Relaxed structures from a DFT study of the bcc Mo(001) / 15.1 O atoms per nm² / bcc Mo(001) junction

They can include metastable forms and reference structures, such as a clean host or a free molecule. Learned potentials proposed many of the starting structures, and made any amorphous part.

One of the parted halves (Mo42O5), relaxed in r2SCAN with the first 18 atoms held:
47
Lattice="7.0454 0 0 2.8182 8.4545 0 0 0 37" pbc="T T F"
Mo 4.932 0.705 6.5
Mo 0.705 2.114 6.5
Mo 3.523 3.523 6.5
Mo 6.341 4.932 6.5
Mo 2.114 6.341 6.5
Mo 4.932 7.75 6.5
Mo 0 0 8.075
Mo 2.818 1.409 8.075
Mo 5.636 2.818 8.075
Mo 1.409 4.227 8.075
Mo 4.227 5.636 8.075
Mo 7.045 7.045 8.075
Mo 4.932 0.705 9.651
Mo 0.705 2.114 9.651
Mo 3.523 3.523 9.651
Mo 6.341 4.932 9.651
Mo 2.114 6.341 9.651
Mo 4.932 7.75 9.651
Mo 7.04 0.002 11.235
Mo 2.813 1.405 11.234
Mo 5.636 2.808 11.247
Mo 8.452 4.221 11.224
Mo 4.23 5.633 11.212
Mo 7.048 7.045 11.21
Mo 4.927 0.71 12.775
Mo 7.743 2.119 12.786
Mo 3.539 3.521 12.774
Mo 6.329 4.911 12.774
Mo 2.12 6.356 12.787
Mo 4.902 7.736 12.805
Mo 2.804 1.4 14.349
Mo 1.419 4.202 14.333
Mo 7.049 7.048 14.301
Mo 7.039 0.017 14.377
Mo 4.221 5.631 14.352
Mo 5.634 2.817 14.461
O 6.351 1.363 15.907
Mo 3.6 3.627 15.854
Mo 6.472 5.094 15.908
Mo 4.554 0.49 16.032
Mo 1.072 2.296 16.036
Mo 9.108 6.323 15.98
Mo 4.747 7.561 16.06
O 2.336 2.97 17.205
O 7.696 5.634 17.182
O 3.377 7.067 17.224
O 6.204 8.321 17.257

One of the parted halves (Mo46O4), relaxed in r2SCAN with the first 18 atoms held:
50
Lattice="7.0454 0 0 2.8182 8.4545 0 0 0 37" pbc="T T F"
Mo 4.933 0.703 26.303
Mo 0.706 2.112 26.303
Mo 3.524 3.521 26.303
Mo 6.342 4.93 26.303
Mo 2.115 6.339 26.303
Mo 4.933 7.749 26.303
Mo 2.819 1.408 27.879
Mo 5.637 2.817 27.879
Mo 1.41 4.226 27.879
Mo 4.228 5.635 27.879
Mo 7.046 7.044 27.879
Mo 2.819 8.453 27.879
Mo 4.933 0.703 29.454
Mo 0.706 2.112 29.454
Mo 3.524 3.521 29.454
Mo 6.342 4.93 29.454
Mo 2.115 6.339 29.454
Mo 4.933 7.749 29.454
O 4.997 0.432 17.998
O 3.683 3.695 17.986
O 5.093 7.318 18.025
O 7.505 2.52 18.057
Mo 5.639 2.987 18.468
Mo 1.556 4.245 18.544
Mo 4.352 5.583 18.471
Mo 7.092 7.209 18.494
Mo 4.95 0.749 19.979
Mo 6.307 4.91 19.979
Mo 9.128 6.288 20.003
Mo 7.764 2.159 20.066
Mo 3.51 3.499 20.071
Mo 4.929 7.723 20.071
Mo 7.038 0.002 21.527
Mo 2.832 1.408 21.556
Mo 5.673 2.834 21.59
Mo 1.422 4.234 21.588
Mo 4.233 5.651 21.569
Mo 7.032 7.056 21.585
Mo 4.933 0.701 23.137
Mo 6.341 4.932 23.145
Mo 7.734 2.101 23.17
Mo 3.509 3.507 23.159
Mo 2.125 6.355 23.152
Mo 4.944 7.756 23.17
Mo 2.823 1.408 24.726
Mo 5.642 2.82 24.743
Mo 1.414 4.226 24.737
Mo 4.227 5.637 24.725
Mo 7.045 7.044 24.739
Mo 2.821 8.452 24.728

One of the parted halves (Mo42O5), relaxed in r2SCAN with the first 18 atoms held:
47
Lattice="7.0454 0 0 2.8182 8.4545 0 0 0 37" pbc="T T F"
Mo 4.932 0.705 6.5
Mo 0.705 2.114 6.5
Mo 3.523 3.523 6.5
Mo 6.341 4.932 6.5
Mo 2.114 6.341 6.5
Mo 4.932 7.75 6.5
Mo 0 0 8.075
Mo 2.818 1.409 8.075
Mo 5.636 2.818 8.075
Mo 1.409 4.227 8.075
Mo 4.227 5.636 8.075
Mo 7.045 7.045 8.075
Mo 4.932 0.705 9.651
Mo 0.705 2.114 9.651
Mo 3.523 3.523 9.651
Mo 6.341 4.932 9.651
Mo 2.114 6.341 9.651
Mo 4.932 7.75 9.651
Mo 7.042 0 11.21
Mo 2.815 1.412 11.212
Mo 5.639 2.824 11.224
Mo 8.454 4.237 11.246
Mo 4.232 5.64 11.234
Mo 7.051 7.043 11.235
Mo 4.925 0.689 12.786
Mo 0.715 2.134 12.773
Mo 3.506 3.524 12.774
Mo 6.347 4.926 12.786
Mo 2.117 6.335 12.775
Mo 4.96 7.763 12.804
Mo 5.626 2.842 14.332
Mo 4.241 5.644 14.348
Mo 9.859 8.452 14.302
Mo 2.823 1.413 14.351
Mo 7.051 7.029 14.379
Mo 1.411 4.228 14.46
Mo 7.615 1.953 15.907
Mo 3.446 3.417 15.854
O 7.739 5.682 15.908
Mo 4.979 0.723 15.98
Mo 5.972 4.749 16.034
Mo 2.49 6.553 16.032
Mo 5.115 7.937 16.058
O 6.392 1.414 17.182
O 4.71 4.074 17.205
O 6.482 8.436 17.224
O 3.658 7.178 17.257

One of the parted halves (Mo46O4), relaxed in r2SCAN with the first 18 atoms held:
50
Lattice="7.0454 0 0 2.8182 8.4545 0 0 0 37" pbc="T T F"
Mo 4.933 0.703 26.303
Mo 0.706 2.112 26.303
Mo 3.524 3.521 26.303
Mo 6.342 4.93 26.303
Mo 2.115 6.339 26.303
Mo 4.933 7.749 26.303
Mo 2.819 1.408 27.879
Mo 5.637 2.817 27.879
Mo 1.41 4.226 27.879
Mo 4.228 5.635 27.879
Mo 7.046 7.044 27.879
Mo 2.819 8.453 27.879
Mo 4.933 0.703 29.454
Mo 0.706 2.112 29.454
Mo 3.524 3.521 29.454
Mo 6.342 4.93 29.454
Mo 2.115 6.339 29.454
Mo 4.933 7.749 29.454
O 3.878 3.737 17.954
O 8.802 6.124 17.954
O 7.526 2.445 18.062
O 5.157 7.414 18.062
Mo 5.608 2.83 18.517
Mo 8.329 4.212 18.502
Mo 4.367 5.643 18.502
Mo 7.078 7.034 18.518
Mo 6.343 4.93 19.926
Mo 4.932 0.704 19.959
Mo 3.481 3.523 20.016
Mo 2.156 6.337 20.017
Mo 0.707 2.103 20.107
Mo 4.931 7.759 20.107
Mo 2.822 1.412 21.56
Mo 5.649 2.803 21.59
Mo 1.42 4.222 21.577
Mo 4.218 5.638 21.576
Mo 7.036 7.057 21.589
Mo 2.816 8.448 21.559
Mo 4.933 0.703 23.14
Mo 6.342 4.93 23.116
Mo 7.738 2.101 23.182
Mo 3.506 3.509 23.15
Mo 2.132 6.351 23.15
Mo 4.945 7.759 23.182
Mo 2.82 1.41 24.728
Mo 5.641 2.82 24.744
Mo 1.412 4.227 24.726
Mo 4.226 5.633 24.726
Mo 7.043 7.041 24.744
Mo 2.819 8.45 24.728

One of the parted halves (Mo46O5), relaxed in r2SCAN with the first 18 atoms held:
51
Lattice="7.0454 0 0 2.8182 8.4545 0 0 0 37" pbc="T T F"
Mo 4.932 0.705 6.5
Mo 0.705 2.114 6.5
Mo 3.523 3.523 6.5
Mo 6.341 4.932 6.5
Mo 2.114 6.341 6.5
Mo 4.932 7.75 6.5
Mo 0 0 8.075
Mo 2.818 1.409 8.075
Mo 5.636 2.818 8.075
Mo 1.409 4.227 8.075
Mo 4.227 5.636 8.075
Mo 7.045 7.045 8.075
Mo 4.932 0.705 9.651
Mo 0.705 2.114 9.651
Mo 3.523 3.523 9.651
Mo 6.341 4.932 9.651
Mo 2.114 6.341 9.651
Mo 4.932 7.75 9.651
Mo 2.817 1.412 11.225
Mo 5.64 2.819 11.215
Mo 1.411 4.229 11.227
Mo 4.226 5.635 11.227
Mo 7.042 7.044 11.215
Mo 2.82 8.451 11.225
Mo 4.932 0.704 12.811
Mo 7.736 2.102 12.776
Mo 3.502 3.51 12.805
Mo 6.341 4.931 12.828
Mo 2.134 6.354 12.806
Mo 4.947 7.76 12.777
Mo 2.825 1.409 14.392
Mo 5.644 2.821 14.376
Mo 1.425 4.223 14.39
Mo 4.212 5.64 14.39
Mo 7.038 7.042 14.376
Mo 9.857 8.453 14.392
Mo 4.933 0.704 15.948
Mo 7.733 2.14 15.858
Mo 3.513 3.548 15.945
Mo 2.124 6.312 15.946
Mo 4.951 7.722 15.858
Mo 6.341 4.93 15.987
Mo 5.559 2.665 17.537
Mo 8.139 4.275 17.494
Mo 4.537 5.588 17.492
Mo 7.124 7.203 17.54
O 7.52 2.416 17.886
O 5.161 7.444 17.888
O 4.931 0.703 17.961
O 3.888 3.727 17.975
O 8.79 6.135 17.976

One of the parted halves (Mo42O4), relaxed in r2SCAN with the first 18 atoms held:
46
Lattice="7.0454 0 0 2.8182 8.4545 0 0 0 37" pbc="T T F"
Mo 4.933 0.703 26.303
Mo 0.706 2.112 26.303
Mo 3.524 3.521 26.303
Mo 6.342 4.93 26.303
Mo 2.115 6.339 26.303
Mo 4.933 7.749 26.303
Mo 2.819 1.408 27.879
Mo 5.637 2.817 27.879
Mo 1.41 4.226 27.879
Mo 4.228 5.635 27.879
Mo 7.046 7.044 27.879
Mo 2.819 8.453 27.879
Mo 4.933 0.703 29.454
Mo 0.706 2.112 29.454
Mo 3.524 3.521 29.454
Mo 6.342 4.93 29.454
Mo 2.115 6.339 29.454
Mo 4.933 7.749 29.454
O 7.702 5.634 18.734
O 1.404 0.746 18.756
O 4.251 2.203 18.764
O 4.032 5.78 19.506
Mo 3.868 3.613 19.884
Mo 2.035 6.068 19.881
Mo 4.588 7.799 19.92
Mo 4.826 0.834 20.108
Mo 0.768 2.054 20.086
Mo 6.421 4.915 20.087
Mo 2.814 1.409 21.608
Mo 5.676 2.792 21.599
Mo 1.442 4.204 21.554
Mo 7.011 7.066 21.555
Mo 9.815 8.441 21.568
Mo 4.253 5.641 21.705
Mo 3.553 3.539 23.15
Mo 9.139 6.329 23.132
Mo 4.907 7.734 23.143
Mo 4.915 0.702 23.188
Mo 0.712 2.105 23.19
Mo 6.36 4.944 23.168
Mo 2.823 1.404 24.726
Mo 5.643 2.815 24.722
Mo 1.423 4.224 24.722
Mo 7.045 7.039 24.715
Mo 9.859 8.448 24.714
Mo 4.233 5.634 24.76

One of the parted halves (Mo42O4), relaxed in r2SCAN with the first 18 atoms held:
46
Lattice="7.0454 0 0 2.8182 8.4545 0 0 0 37" pbc="T T F"
Mo 4.932 0.705 6.5
Mo 0.705 2.114 6.5
Mo 3.523 3.523 6.5
Mo 6.341 4.932 6.5
Mo 2.114 6.341 6.5
Mo 4.932 7.75 6.5
Mo 0 0 8.075
Mo 2.818 1.409 8.075
Mo 5.636 2.818 8.075
Mo 1.409 4.227 8.075
Mo 4.227 5.636 8.075
Mo 7.045 7.045 8.075
Mo 4.932 0.705 9.651
Mo 0.705 2.114 9.651
Mo 3.523 3.523 9.651
Mo 6.341 4.932 9.651
Mo 2.114 6.341 9.651
Mo 4.932 7.75 9.651
Mo 0.002 0.008 11.226
Mo 2.826 1.405 11.238
Mo 5.636 2.815 11.231
Mo 8.45 4.227 11.204
Mo 4.221 5.639 11.231
Mo 7.043 7.051 11.237
Mo 4.91 0.693 12.789
Mo 0.728 2.11 12.81
Mo 3.508 3.498 12.814
Mo 6.352 4.95 12.775
Mo 9.135 6.347 12.781
Mo 4.956 7.767 12.794
Mo 5.678 2.797 14.325
Mo 8.441 4.259 14.276
Mo 4.236 5.623 14.341
Mo 9.852 8.428 14.32
Mo 2.826 1.429 14.447
Mo 7.032 7.053 14.434
Mo 5.134 0.758 15.881
Mo 6.257 4.819 15.851
Mo 2.189 6.279 15.893
Mo 4.727 7.663 15.914
Mo 7.688 2.235 16.033
Mo 3.543 3.698 16.049
O 1.558 4.055 16.461
O 6.476 1.377 17.163
O 4.938 4.097 17.174
O 3.509 6.965 17.166

One of the parted halves (Mo46O5), relaxed in r2SCAN with the first 18 atoms held:
51
Lattice="7.0454 0 0 2.8182 8.4545 0 0 0 37" pbc="T T F"
Mo 4.933 0.703 26.303
Mo 0.706 2.112 26.303
Mo 3.524 3.521 26.303
Mo 6.342 4.93 26.303
Mo 2.115 6.339 26.303
Mo 4.933 7.749 26.303
Mo 2.819 1.408 27.879
Mo 5.637 2.817 27.879
Mo 1.41 4.226 27.879
Mo 4.228 5.635 27.879
Mo 7.046 7.044 27.879
Mo 2.819 8.453 27.879
Mo 4.933 0.703 29.454
Mo 0.706 2.112 29.454
Mo 3.524 3.521 29.454
Mo 6.342 4.93 29.454
Mo 2.115 6.339 29.454
Mo 4.933 7.749 29.454
O 4.897 0.643 18.009
O 3.781 3.693 17.988
O 8.754 6.128 18.009
O 7.524 2.359 18.078
O 5.175 7.381 18.083
Mo 5.604 2.861 18.422
Mo 8.096 4.24 18.439
Mo 4.56 5.506 18.446
Mo 7.142 7.257 18.384
Mo 4.949 0.745 20.005
Mo 3.505 3.545 20.031
Mo 6.336 4.911 20.01
Mo 9.145 6.302 20.028
Mo 0.711 2.134 20.1
Mo 4.946 7.704 20.095
Mo 9.857 8.451 21.545
Mo 2.826 1.408 21.551
Mo 5.641 2.817 21.586
Mo 1.424 4.227 21.56
Mo 4.214 5.645 21.56
Mo 7.042 7.052 21.558
Mo 4.934 0.701 23.143
Mo 6.34 4.928 23.14
Mo 2.134 6.354 23.15
Mo 7.74 2.1 23.18
Mo 3.505 3.511 23.156
Mo 4.947 7.757 23.174
Mo 2.818 1.41 24.725
Mo 5.641 2.818 24.741
Mo 1.413 4.227 24.728
Mo 4.226 5.635 24.729
Mo 7.044 7.043 24.734
Mo 2.821 8.45 24.727
